Relaxed structures from a DFT study of S on Cu's site at the 1/2⟨110⟩ 60° dislocation in Cu (Fm-3m)

They can include metastable forms and reference structures, such as a clean host or a free molecule. Learned potentials proposed many of the starting structures, and made any amorphous part.

The defect in the dipole's cell (Cu629S), relaxed in PBEsol with the first 423 atoms held:
630
Lattice="38.3183 0 -0.6299 1.134 24.7042 0.6525 0 0 7.559" pbc="T T T"
Cu 37.302 9.267 -0.253
Cu 34.447 11.239 -0.177
Cu 31.819 0.883 -0.057
Cu 25.798 4.902 -0.086
Cu 21.376 4.965 -0.121
Cu 16.905 5.121 -0.135
Cu 22.924 6.986 -0.073
Cu 27.272 6.958 -0.053
Cu 31.613 7.018 -0.056
Cu 18.603 7.118 -0.092
Cu 35.933 7.139 -0.117
Cu 33.022 9.123 -0.106
Cu 30.176 11.139 -0.064
Cu 36.321 1.027 0.007
Cu 33.232 2.956 -0.027
Cu 37.722 3.107 0.033
Cu 30.205 4.933 -0.049
Cu 34.618 5.036 -0.019
Cu 24.434 9.028 -0.037
Cu 28.729 9.04 -0.048
Cu 20.152 9.137 -0.045
Cu 1.882 7.311 0.271
Cu 34.638 21.572 0.59
Cu 36.044 23.65 0.636
Cu 2.519 1.179 0.718
Cu 0.779 5.183 0.729
Cu 37.773 19.651 0.664
Cu 39.147 21.733 0.676
Cu 3.948 3.23 0.837
Cu 36.519 17.538 0.844
Cu 7.054 1.239 0.867
Cu 38.01 13.446 0.908
Cu 11.574 1.232 0.953
Cu 8.514 3.272 1.002
Cu 5.376 5.264 1.049
Cu 36.582 11.314 0.997
Cu 35.155 15.408 1.004
Cu 13.071 3.241 1.051
Cu 19.151 5.034 1.129
Cu 14.624 5.216 1.125
Cu 9.965 5.306 1.124
Cu 38.073 7.225 1.056
Cu 35.164 9.186 1.094
Cu 33.741 13.292 1.095
Cu 34.068 0.947 1.237
Cu 31.001 2.902 1.207
Cu 23.59 4.921 1.154
Cu 28.002 4.907 1.194
Cu 32.408 4.977 1.225
Cu 20.756 7.04 1.176
Cu 25.098 6.959 1.198
Cu 29.444 6.98 1.209
Cu 33.777 7.071 1.185
Cu 16.478 7.215 1.163
Cu 8.213 7.37 1.197
Cu 12.332 7.409 1.169
Cu 26.582 9.021 1.222
Cu 22.288 9.067 1.22
Cu 30.876 9.075 1.191
Cu 18.027 9.23 1.212
Cu 13.807 9.441 1.219
Cu 9.595 9.493 1.25
Cu 32.311 11.181 1.15
Cu 35.471 3.026 1.258
Cu 36.843 5.107 1.274
Cu 5.38 9.435 1.33
Cu 6.79 11.538 1.327
Cu 15.279 11.455 1.26
Cu 11.032 11.574 1.276
Cu 8.23 13.638 1.325
Cu 12.496 13.624 1.302
Cu 9.696 15.72 1.333
Cu 13.987 15.659 1.337
Cu 6.839 17.767 1.347
Cu 3.883 19.775 1.335
Cu 2.234 23.81 1.326
Cu 4.005 7.338 1.35
Cu 2.533 11.462 1.442
Cu 3.964 13.57 1.393
Cu 1.111 15.571 1.445
Cu 5.401 15.675 1.358
Cu 2.503 17.683 1.365
Cu 11.186 17.778 1.36
Cu 8.288 19.837 1.367
Cu 12.703 19.811 1.406
Cu 5.296 21.849 1.355
Cu 9.753 21.882 1.421
Cu 6.732 23.905 1.412
Cu 1.119 9.351 1.524
Cu 14.21 21.822 1.469
Cu 11.227 23.913 1.505
Cu 0.26 1.11 1.93
Cu 35.528 19.575 1.856
Cu 36.899 21.653 1.904
Cu 33.785 23.576 1.852
Cu 38.3 23.733 1.927
Cu 1.669 3.186 1.986
Cu 38.663 17.619 2.031
Cu 4.785 1.219 2.052
Cu 9.318 1.248 2.18
Cu 13.827 1.177 2.232
Cu 6.231 3.251 2.2
Cu 3.078 5.236 2.17
Cu 38.716 11.397 2.162
Cu 37.29 15.494 2.156
Cu 34.39 17.446 2.242
Cu 15.343 3.156 2.32
Cu 10.794 3.279 2.294
Cu 37.302 9.267 2.267
Cu 34.447 11.239 2.343
Cu 35.876 13.363 2.262
Cu 25.798 4.902 2.434
Cu 21.376 4.965 2.399
Cu 16.905 5.121 2.384
Cu 7.662 5.286 2.365
Cu 12.299 5.29 2.387
Cu 22.924 6.986 2.447
Cu 18.603 7.118 2.427
Cu 35.933 7.139 2.403
Cu 14.389 7.326 2.424
Cu 10.282 7.41 2.438
Cu 33.022 9.123 2.414
Cu 31.819 0.883 2.463
Cu 36.321 1.027 2.526
Cu 33.232 2.956 2.492
Cu 30.205 4.933 2.47
Cu 34.618 5.036 2.501
Cu 27.272 6.958 2.466
Cu 31.613 7.018 2.463
Cu 6.117 7.343 2.503
Cu 24.434 9.028 2.483
Cu 28.729 9.04 2.472
Cu 20.152 9.137 2.475
Cu 15.915 9.339 2.473
Cu 7.49 9.461 2.54
Cu 11.7 9.499 2.49
Cu 30.176 11.139 2.456
Cu 17.398 11.351 2.517
Cu 13.156 11.537 2.525
Cu 37.722 3.107 2.552
Cu 4.665 11.505 2.634
Cu 8.911 11.566 2.556
Cu 6.098 13.609 2.611
Cu 10.362 13.648 2.569
Cu 14.627 13.561 2.56
Cu 7.548 15.706 2.6
Cu 11.843 15.705 2.593
Cu 4.669 17.732 2.61
Cu 13.359 17.744 2.632
Cu 9.011 17.784 2.611
Cu 1.675 19.72 2.579
Cu 6.086 19.815 2.609
Cu 10.493 19.836 2.647
Cu 3.066 21.799 2.589
Cu 7.524 21.876 2.647
Cu 4.482 23.87 2.623
Cu 3.256 9.406 2.669
Cu 1.828 13.517 2.715
Cu 3.254 15.63 2.651
Cu 11.98 21.866 2.709
Cu 8.982 23.918 2.724
Cu 1.882 7.311 2.79
Cu 13.468 23.881 2.791
Cu 34.638 21.572 3.11
Cu 2.519 1.179 3.238
Cu 0.779 5.183 3.249
Cu 37.773 19.651 3.183
Cu 39.147 21.733 3.195
Cu 36.044 23.65 3.156
Cu 7.054 1.239 3.387
Cu 3.948 3.23 3.357
Cu 38.01 13.446 3.427
Cu 36.519 17.538 3.364
Cu 11.574 1.232 3.472
Cu 8.514 3.272 3.521
Cu 36.582 11.314 3.517
Cu 35.155 15.408 3.524
Cu 13.071 3.241 3.571
Cu 19.151 5.034 3.649
Cu 14.624 5.216 3.644
Cu 5.376 5.264 3.569
Cu 9.965 5.306 3.644
Cu 38.073 7.225 3.576
Cu 35.164 9.186 3.614
Cu 33.741 13.292 3.615
Cu 31.001 2.902 3.727
Cu 23.59 4.921 3.674
Cu 28.002 4.907 3.713
Cu 32.408 4.977 3.744
Cu 20.756 7.04 3.696
Cu 25.098 6.959 3.718
Cu 29.444 6.98 3.729
Cu 33.777 7.071 3.705
Cu 16.478 7.215 3.683
Cu 8.213 7.37 3.717
Cu 12.332 7.409 3.689
Cu 26.582 9.021 3.741
Cu 22.288 9.067 3.739
Cu 30.876 9.075 3.711
Cu 18.027 9.23 3.732
Cu 13.807 9.441 3.739
Cu 32.311 11.181 3.669
Cu 34.068 0.947 3.757
Cu 35.471 3.026 3.777
Cu 36.843 5.107 3.793
Cu 5.38 9.435 3.849
Cu 9.595 9.493 3.769
Cu 6.79 11.538 3.847
Cu 15.279 11.455 3.779
Cu 11.032 11.574 3.796
Cu 8.23 13.638 3.844
Cu 12.496 13.624 3.822
Cu 2.234 23.81 3.846
Cu 4.005 7.338 3.87
Cu 3.964 13.57 3.913
Cu 5.401 15.675 3.878
Cu 9.696 15.72 3.853
Cu 13.987 15.659 3.857
Cu 2.503 17.683 3.885
Cu 6.839 17.767 3.866
Cu 11.186 17.778 3.88
Cu 3.883 19.775 3.854
Cu 8.288 19.837 3.887
Cu 12.703 19.811 3.925
Cu 5.296 21.849 3.875
Cu 9.753 21.882 3.941
Cu 6.732 23.905 3.932
Cu 1.119 9.351 4.043
Cu 2.533 11.462 3.961
Cu 1.111 15.571 3.965
Cu 14.21 21.822 3.989
Cu 11.227 23.913 4.024
Cu 0.26 1.11 4.449
Cu 35.528 19.575 4.376
Cu 36.899 21.653 4.424
Cu 33.785 23.576 4.372
Cu 38.3 23.733 4.447
Cu 1.669 3.186 4.505
Cu 38.663 17.619 4.55
Cu 4.785 1.219 4.571
Cu 9.318 1.248 4.7
Cu 6.231 3.251 4.719
Cu 3.078 5.236 4.69
Cu 38.716 11.397 4.681
Cu 37.29 15.494 4.676
Cu 13.827 1.177 4.751
Cu 15.343 3.156 4.84
Cu 10.794 3.279 4.814
Cu 37.302 9.267 4.786
Cu 35.876 13.363 4.781
Cu 34.39 17.446 4.762
Cu 21.376 4.965 4.919
Cu 16.905 5.121 4.904
Cu 7.662 5.286 4.885
Cu 12.299 5.29 4.907
Cu 18.603 7.118 4.947
Cu 35.933 7.139 4.922
Cu 14.389 7.326 4.943
Cu 33.022 9.123 4.934
Cu 34.447 11.239 4.862
Cu 31.819 0.883 4.982
Cu 36.321 1.027 5.046
Cu 33.232 2.956 5.012
Cu 25.798 4.902 4.953
Cu 30.205 4.933 4.99
Cu 34.618 5.036 5.02
Cu 22.924 6.986 4.966
Cu 27.272 6.958 4.986
Cu 31.613 7.018 4.983
Cu 6.117 7.343 5.022
Cu 10.282 7.41 4.958
Cu 24.434 9.028 5.003
Cu 28.729 9.04 4.992
Cu 20.152 9.137 4.994
Cu 15.915 9.339 4.992
Cu 11.7 9.499 5.01
Cu 30.176 11.139 4.975
Cu 17.398 11.351 5.037
Cu 13.156 11.537 5.045
Cu 37.722 3.107 5.072
Cu 7.49 9.461 5.06
Cu 8.911 11.566 5.076
Cu 6.098 13.609 5.131
Cu 10.362 13.648 5.089
Cu 14.627 13.561 5.08
Cu 7.548 15.706 5.12
Cu 11.843 15.705 5.113
Cu 4.669 17.732 5.129
Cu 9.011 17.784 5.13
Cu 1.675 19.72 5.099
Cu 6.086 19.815 5.129
Cu 3.066 21.799 5.109
Cu 4.482 23.87 5.142
Cu 3.256 9.406 5.188
Cu 4.665 11.505 5.153
Cu 1.828 13.517 5.234
Cu 3.254 15.63 5.17
Cu 13.359 17.744 5.151
Cu 10.493 19.836 5.167
Cu 7.524 21.876 5.167
Cu 11.98 21.866 5.229
Cu 8.982 23.918 5.244
Cu 1.882 7.311 5.31
Cu 13.468 23.881 5.311
Cu 34.638 21.571 5.63
Cu 37.773 19.651 5.703
Cu 39.147 21.733 5.715
Cu 36.044 23.65 5.675
Cu 2.519 1.179 5.758
Cu 0.779 5.183 5.768
Cu 7.054 1.239 5.907
Cu 3.948 3.23 5.877
Cu 38.01 13.446 5.947
Cu 36.519 17.538 5.883
Cu 11.574 1.232 5.992
Cu 8.514 3.272 6.041
Cu 36.582 11.314 6.036
Cu 35.155 15.408 6.043
Cu 13.071 3.241 6.09
Cu 5.376 5.264 6.088
Cu 38.073 7.225 6.096
Cu 35.164 9.186 6.133
Cu 33.741 13.292 6.134
Cu 31.001 2.902 6.247
Cu 23.59 4.921 6.194
Cu 28.002 4.907 6.233
Cu 19.151 5.034 6.168
Cu 14.624 5.216 6.164
Cu 9.965 5.306 6.164
Cu 20.756 7.04 6.215
Cu 25.098 6.959 6.237
Cu 29.444 6.98 6.249
Cu 33.777 7.071 6.224
Cu 16.478 7.215 6.202
Cu 8.213 7.37 6.236
Cu 12.332 7.409 6.209
Cu 30.876 9.075 6.231
Cu 32.311 11.181 6.189
Cu 34.068 0.947 6.277
Cu 35.471 3.026 6.297
Cu 32.408 4.977 6.264
Cu 36.843 5.107 6.313
Cu 26.582 9.021 6.261
Cu 22.288 9.067 6.259
Cu 18.027 9.23 6.251
Cu 13.807 9.441 6.258
Cu 9.595 9.493 6.289
Cu 15.279 11.455 6.299
Cu 11.032 11.574 6.316
Cu 12.496 13.624 6.342
Cu 4.005 7.338 6.389
Cu 5.38 9.435 6.369
Cu 6.79 11.538 6.367
Cu 3.964 13.57 6.433
Cu 8.23 13.638 6.364
Cu 5.401 15.675 6.397
Cu 9.696 15.72 6.373
Cu 13.987 15.659 6.377
Cu 2.503 17.683 6.404
Cu 6.839 17.767 6.386
Cu 11.186 17.778 6.4
Cu 3.883 19.775 6.374
Cu 8.288 19.837 6.406
Cu 12.703 19.811 6.445
Cu 5.296 21.849 6.395
Cu 2.234 23.81 6.365
Cu 2.533 11.462 6.481
Cu 1.111 15.571 6.484
Cu 14.21 21.822 6.509
Cu 9.753 21.882 6.461
Cu 6.732 23.905 6.452
Cu 11.227 23.913 6.544
Cu 1.119 9.351 6.563
Cu 35.528 19.575 6.895
Cu 36.899 21.653 6.944
Cu 33.785 23.576 6.892
Cu 0.26 1.11 6.969
Cu 1.669 3.186 7.025
Cu 38.3 23.733 6.966
Cu 4.785 1.219 7.091
Cu 38.663 17.619 7.07
Cu 9.318 1.248 7.22
Cu 6.231 3.251 7.239
Cu 3.078 5.236 7.209
Cu 38.716 11.397 7.201
Cu 37.29 15.494 7.196
Cu 13.827 1.177 7.271
Cu 10.794 3.279 7.334
Cu 35.876 13.363 7.301
Cu 34.39 17.446 7.281
Cu 15.343 3.156 7.359
Cu 7.662 5.286 7.405
Cu 12.299 5.29 7.426
Cu 6.117 7.343 7.542
Cu 14.389 7.326 7.463
Cu 10.282 7.41 7.478
Cu 15.915 9.339 7.512
Cu 11.7 9.499 7.53
Cu 7.49 9.461 7.58
Cu 17.398 11.351 7.556
Cu 13.156 11.537 7.565
Cu 8.911 11.566 7.595
Cu 10.362 13.648 7.61
Cu 14.627 13.561 7.599
Cu 7.548 15.706 7.64
Cu 11.843 15.705 7.633
Cu 4.669 17.732 7.649
Cu 1.675 19.72 7.619
Cu 6.086 19.815 7.648
Cu 3.066 21.799 7.628
Cu 3.256 9.406 7.708
Cu 4.665 11.505 7.673
Cu 6.098 13.609 7.651
Cu 3.254 15.63 7.69
Cu 13.359 17.744 7.671
Cu 9.011 17.784 7.651
Cu 10.493 19.836 7.686
Cu 7.524 21.876 7.688
Cu 11.98 21.866 7.75
Cu 4.482 23.87 7.662
Cu 1.828 13.517 7.754
Cu 8.982 23.918 7.763
Cu 13.468 23.881 7.83
Cu 18.338 0.994 -0.26
Cu 22.83 0.846 -0.225
Cu 27.318 0.824 -0.153
Cu 19.852 2.97 -0.182
Cu 24.316 2.868 -0.146
Cu 28.771 2.869 -0.082
Cu 31.608 13.243 -0.092
Cu 25.911 11.091 -0.016
Cu 21.646 11.161 -0.004
Cu 23.117 13.192 0.029
Cu 27.361 13.174 -0.007
Cu 28.782 15.283 0.003
Cu 30.162 17.394 0.03
Cu 24.568 15.245 0.062
Cu 21.821 17.347 0.126
Cu 26.013 17.28 0.105
S 24.269 19.523 0.177
Cu 28.687 19.46 0.202
Cu 20.937 21.559 0.243
Cu 25.568 21.483 0.283
Cu 22.47 23.539 0.334
Cu 33.245 19.514 0.439
Cu 30.097 21.499 0.383
Cu 26.993 23.497 0.391
Cu 31.53 23.533 0.527
Cu 20.587 0.905 1.014
Cu 16.083 1.091 0.986
Cu 25.073 0.824 1.063
Cu 22.087 2.904 1.093
Cu 26.544 2.859 1.144
Cu 17.605 3.059 1.068
Cu 29.573 0.846 1.159
Cu 28.044 11.106 1.226
Cu 29.482 13.207 1.219
Cu 30.893 15.308 1.209
Cu 32.27 17.401 1.164
Cu 23.778 11.107 1.252
Cu 19.52 11.246 1.257
Cu 25.238 13.166 1.275
Cu 20.995 13.263 1.296
Cu 16.752 13.47 1.3
Cu 26.679 15.238 1.304
Cu 22.464 15.287 1.333
Cu 18.239 15.484 1.344
Cu 23.91 17.368 1.358
Cu 28.064 17.376 1.351
Cu 19.775 17.498 1.396
Cu 15.518 17.682 1.382
Cu 21.6 19.486 1.442
Cu 17.135 19.687 1.43
Cu 26.44 19.429 1.451
Cu 30.95 19.48 1.536
Cu 23.199 21.492 1.535
Cu 18.683 21.665 1.494
Cu 15.711 23.817 1.55
Cu 27.825 21.485 1.579
Cu 24.727 23.494 1.617
Cu 20.212 23.632 1.578
Cu 29.265 23.513 1.712
Cu 32.367 21.518 1.752
Cu 22.831 0.848 2.293
Cu 18.338 0.994 2.261
Cu 19.853 2.968 2.339
Cu 27.322 0.827 2.366
Cu 24.316 2.868 2.374
Cu 28.773 2.87 2.437
Cu 31.609 13.242 2.427
Cu 33.021 15.343 2.38
Cu 25.911 11.093 2.504
Cu 21.647 11.162 2.516
Cu 23.117 13.195 2.547
Cu 27.362 13.175 2.514
Cu 28.783 15.284 2.525
Cu 18.871 13.361 2.558
Cu 24.565 15.259 2.574
Cu 20.351 15.372 2.602
Cu 16.119 15.582 2.602
Cu 25.974 17.33 2.627
Cu 21.864 17.383 2.647
Cu 30.159 17.396 2.551
Cu 17.663 17.601 2.65
Cu 24.019 19.452 2.706
Cu 28.672 19.459 2.724
Cu 19.368 19.599 2.702
Cu 14.913 19.761 2.679
Cu 16.442 21.754 2.745
Cu 25.533 21.469 2.811
Cu 20.952 21.561 2.763
Cu 17.96 23.73 2.823
Cu 30.09 21.497 2.904
Cu 22.471 23.548 2.857
Cu 26.995 23.498 2.913
Cu 33.243 19.514 2.958
Cu 31.526 23.531 3.048
Cu 20.591 0.899 3.538
Cu 16.083 1.091 3.506
Cu 25.074 0.824 3.583
Cu 22.087 2.903 3.613
Cu 17.604 3.06 3.588
Cu 29.569 0.843 3.679
Cu 26.544 2.857 3.663
Cu 28.044 11.106 3.745
Cu 29.482 13.208 3.738
Cu 30.896 15.307 3.729
Cu 32.27 17.4 3.683
Cu 23.778 11.11 3.772
Cu 19.519 11.245 3.776
Cu 25.237 13.174 3.793
Cu 20.991 13.259 3.815
Cu 16.751 13.469 3.819
Cu 26.674 15.251 3.818
Cu 22.458 15.276 3.854
Cu 18.24 15.483 3.862
Cu 23.919 17.327 3.9
Cu 28.053 17.376 3.867
Cu 19.783 17.497 3.911
Cu 15.52 17.684 3.902
Cu 17.13 19.69 3.95
Cu 26.362 19.434 3.954
Cu 21.694 19.504 3.951
Cu 23.242 21.49 4.041
Cu 18.693 21.666 4.012
Cu 30.945 19.48 4.054
Cu 27.811 21.473 4.094
Cu 24.731 23.508 4.137
Cu 20.218 23.629 4.098
Cu 15.71 23.818 4.069
Cu 29.256 23.507 4.232
Cu 32.368 21.517 4.271
Cu 22.83 0.845 4.817
Cu 18.338 0.994 4.779
Cu 27.319 0.824 4.887
Cu 24.315 2.868 4.893
Cu 19.852 2.969 4.858
Cu 31.609 13.242 4.948
Cu 33.021 15.342 4.9
Cu 28.772 2.869 4.958
Cu 25.91 11.093 5.022
Cu 21.646 11.16 5.035
Cu 27.361 13.174 5.031
Cu 28.781 15.283 5.042
Cu 23.116 13.191 5.069
Cu 18.871 13.361 5.077
Cu 24.567 15.244 5.101
Cu 20.35 15.372 5.119
Cu 16.119 15.582 5.122
Cu 30.158 17.395 5.068
Cu 25.974 17.332 5.153
Cu 21.862 17.385 5.167
Cu 17.662 17.601 5.168
Cu 24.022 19.441 5.199
Cu 28.674 19.46 5.24
Cu 19.368 19.599 5.202
Cu 14.913 19.761 5.201
Cu 25.538 21.47 5.302
Cu 20.955 21.56 5.282
Cu 16.442 21.754 5.262
Cu 17.96 23.73 5.342
Cu 30.095 21.497 5.423
Cu 22.477 23.533 5.381
Cu 26.99 23.496 5.432
Cu 33.244 19.513 5.478
Cu 31.527 23.531 5.566
Cu 16.083 1.091 6.026
Cu 25.068 0.822 6.102
Cu 20.588 0.903 6.055
Cu 22.087 2.904 6.133
Cu 17.605 3.058 6.108
Cu 29.573 0.846 6.199
Cu 26.542 2.857 6.183
Cu 30.893 15.308 6.247
Cu 32.27 17.399 6.202
Cu 23.778 11.106 6.292
Cu 28.043 11.105 6.265
Cu 19.52 11.245 6.295
Cu 25.239 13.165 6.315
Cu 29.482 13.207 6.258
Cu 20.992 13.261 6.334
Cu 16.752 13.47 6.339
Cu 26.678 15.24 6.332
Cu 22.46 15.281 6.374
Cu 18.239 15.484 6.381
Cu 23.91 17.329 6.43
Cu 28.064 17.375 6.382
Cu 19.773 17.498 6.426
Cu 15.518 17.682 6.421
Cu 26.433 19.425 6.458
Cu 21.589 19.48 6.461
Cu 17.135 19.687 6.468
Cu 18.684 21.665 6.53
Cu 30.952 19.48 6.574
Cu 23.211 21.452 6.563
Cu 27.825 21.483 6.611
Cu 20.213 23.631 6.617
Cu 15.711 23.817 6.589
Cu 24.723 23.488 6.656
Cu 32.37 21.518 6.791
Cu 29.264 23.513 6.751
Cu 33.02 15.343 7.42
Cu 18.869 13.355 7.597
Cu 20.34 15.355 7.639
Cu 16.119 15.582 7.641
Cu 17.66 17.598 7.689
Cu 19.365 19.596 7.732
Cu 14.914 19.76 7.719
Cu 16.442 21.753 7.783
Cu 17.96 23.729 7.862
